Relaxed surfaces of Pd3Ti (P63/mmc)

Miller indices refer to the conventional cell with roughly a = 5.4 Å, c = 4.4 Å. A slab's termination, or an adsorbate's site, needn't be the most stable one. Unless it was free, the lattice is the bulk crystal's, which may come from another functional.

A (0001) slab (18 Pd and 6 Ti atoms), relaxed in LDA:
24
Lattice="5.4337 0 0 -2.7168 4.7057 0 0 0 25.7108" pbc="T T F"
Pd 1.384 0.799 7.357
Pd 4.05 0.799 7.357
Pd 2.717 3.108 7.357
Ti 0 3.137 7.552
Ti 2.717 1.569 9.459
Pd 0 1.572 9.572
Pd -1.355 3.919 9.572
Pd 1.355 3.919 9.572
Pd 1.364 0.788 11.758
Pd 4.069 0.788 11.758
Ti 0 3.137 11.766
Pd 2.717 3.13 11.758
Ti 2.717 1.569 13.945
Pd 0 1.575 13.952
Pd -1.353 3.918 13.952
Pd 1.353 3.918 13.952
Pd 1.362 0.786 16.139
Pd 4.072 0.786 16.139
Pd 2.717 3.133 16.139
Ti 0 3.137 16.252
Ti 2.717 1.569 18.159
Pd 0 1.598 18.353
Pd -1.333 3.907 18.353
Pd 1.333 3.907 18.353

A (10-10) slab (18 Pd and 6 Ti atoms), relaxed in LDA:
24
Lattice="4.4043 0 0 0 5.4337 0 0 0 27.2436" pbc="T T F"
Pd 3.303 1.369 7.402
Pd 3.303 4.065 7.402
Pd 1.101 0 8.065
Ti 1.101 2.717 8.243
Ti 3.303 0 9.618
Pd 3.303 2.717 9.723
Pd 1.101 1.343 10.483
Pd 1.101 4.09 10.483
Pd 3.303 1.351 12.063
Pd 3.303 4.083 12.063
Pd 1.101 2.717 12.836
Ti 1.101 0 12.851
Pd 3.303 0 14.407
Ti 3.303 2.717 14.393
Pd 1.101 1.366 15.181
Pd 1.101 4.068 15.181
Pd 3.303 1.374 16.761
Pd 3.303 4.06 16.761
Pd 1.101 0 17.521
Ti 1.101 2.717 17.625
Ti 3.303 0 19.001
Pd 3.303 2.717 19.179
Pd 1.101 1.348 19.841
Pd 1.101 4.086 19.841

A (20-21) slab (30 Pd and 10 Ti atoms), relaxed in LDA:
40
Lattice="5.4337 0 0 2.7168 9.9868 0 0 0 23.3514" pbc="T T F"
Pd 5.434 4.024 7.364
Pd 4.063 9.144 7.367
Pd 6.804 9.144 7.367
Ti 2.717 4.21 7.575
Pd 2.717 1.561 7.659
Pd 4.086 6.383 7.653
Pd 6.781 6.383 7.653
Ti 5.434 1.341 7.848
Ti 2.717 8.02 9.318
Pd 5.434 7.99 9.402
Pd 1.355 3.006 9.451
Pd 4.079 3.006 9.451
Ti 5.434 5.325 9.696
Pd 1.363 0.33 9.784
Pd 4.071 0.33 9.784
Pd 2.717 5.321 9.803
Pd 2.717 1.905 11.533
Ti 5.434 1.906 11.513
Pd 4.09 6.894 11.473
Pd 6.778 6.894 11.473
Pd 2.717 9.199 11.818
Ti 5.434 9.199 11.838
Pd 1.344 4.21 11.878
Pd 4.09 4.21 11.878
Pd 2.717 5.783 13.549
Pd 1.354 0.787 13.567
Pd 4.08 0.787 13.567
Ti 5.434 5.779 13.655
Pd 5.434 3.115 13.949
Pd 4.079 8.099 13.9
Pd 6.788 8.099 13.9
Ti 2.717 3.085 14.034
Ti 5.434 9.763 15.504
Pd 1.347 4.721 15.699
Pd 4.086 4.721 15.699
Pd 2.717 9.544 15.693
Ti 2.717 6.895 15.776
Pd 1.371 1.96 15.985
Pd 4.063 1.96 15.985
Pd 5.434 7.08 15.988

A (10-13) slab (48 Pd and 16 Ti atoms), relaxed in LDA:
64
Lattice="5.4337 0 0 2.7168 14.7882 0 0 0 25.6783" pbc="T T F"
Pd 2.717 13.543 7.435
Ti 5.434 13.516 7.66
Pd 1.352 4.662 7.919
Pd 4.082 4.662 7.919
Pd 4.054 11.358 8.067
Pd 6.813 11.358 8.067
Pd 5.434 2.475 8.478
Ti 2.717 2.619 8.661
Pd 5.434 9.121 8.788
Ti 2.717 9.137 8.947
Pd 1.371 0.276 9.134
Pd 4.063 0.276 9.134
Pd 1.355 6.939 9.392
Pd 4.078 6.939 9.392
Ti 2.717 12.753 9.855
Pd 5.434 12.803 9.97
Ti 5.434 4.623 10.114
Pd 2.717 4.671 10.199
Pd 4.068 10.536 10.658
Pd 6.799 10.536 10.658
Pd 1.366 2.384 10.847
Pd 4.068 2.384 10.847
Pd 2.717 8.278 11.332
Ti 5.434 8.252 11.265
Pd 5.434 0.128 11.517
Ti 2.717 0.149 11.552
Pd 1.341 6.046 12.021
Pd 4.093 6.046 12.021
Pd 4.07 12.705 12.278
Pd 6.797 12.705 12.278
Ti 2.717 3.795 12.723
Pd 5.434 3.797 12.695
Ti 2.717 10.436 12.955
Pd 5.434 10.434 12.983
Pd 1.364 1.527 13.401
Pd 4.07 1.527 13.401
Pd 4.093 8.185 13.657
Pd 6.775 8.185 13.657
Ti 2.717 14.082 14.127
Pd 5.434 14.103 14.161
Pd 2.717 5.953 14.346
Ti 5.434 5.979 14.413
Pd 4.068 11.847 14.832
Pd 6.799 11.847 14.832
Pd 1.365 3.695 15.02
Pd 4.068 3.695 15.02
Pd 2.717 9.56 15.48
Ti 5.434 9.608 15.565
Pd 5.434 1.428 15.709
Ti 2.717 1.478 15.824
Pd 1.355 7.292 16.286
Pd 4.078 7.292 16.286
Pd 4.063 13.955 16.545
Pd 6.805 13.955 16.545
Ti 2.717 5.095 16.731
Pd 5.434 5.11 16.89
Ti 2.717 11.613 17.017
Pd 5.434 11.756 17.201
Pd 1.38 2.873 17.611
Pd 4.054 2.873 17.611
Pd 4.082 9.57 17.76
Pd 6.785 9.57 17.76
Ti 5.434 0.715 18.018
Pd 2.717 0.688 18.244
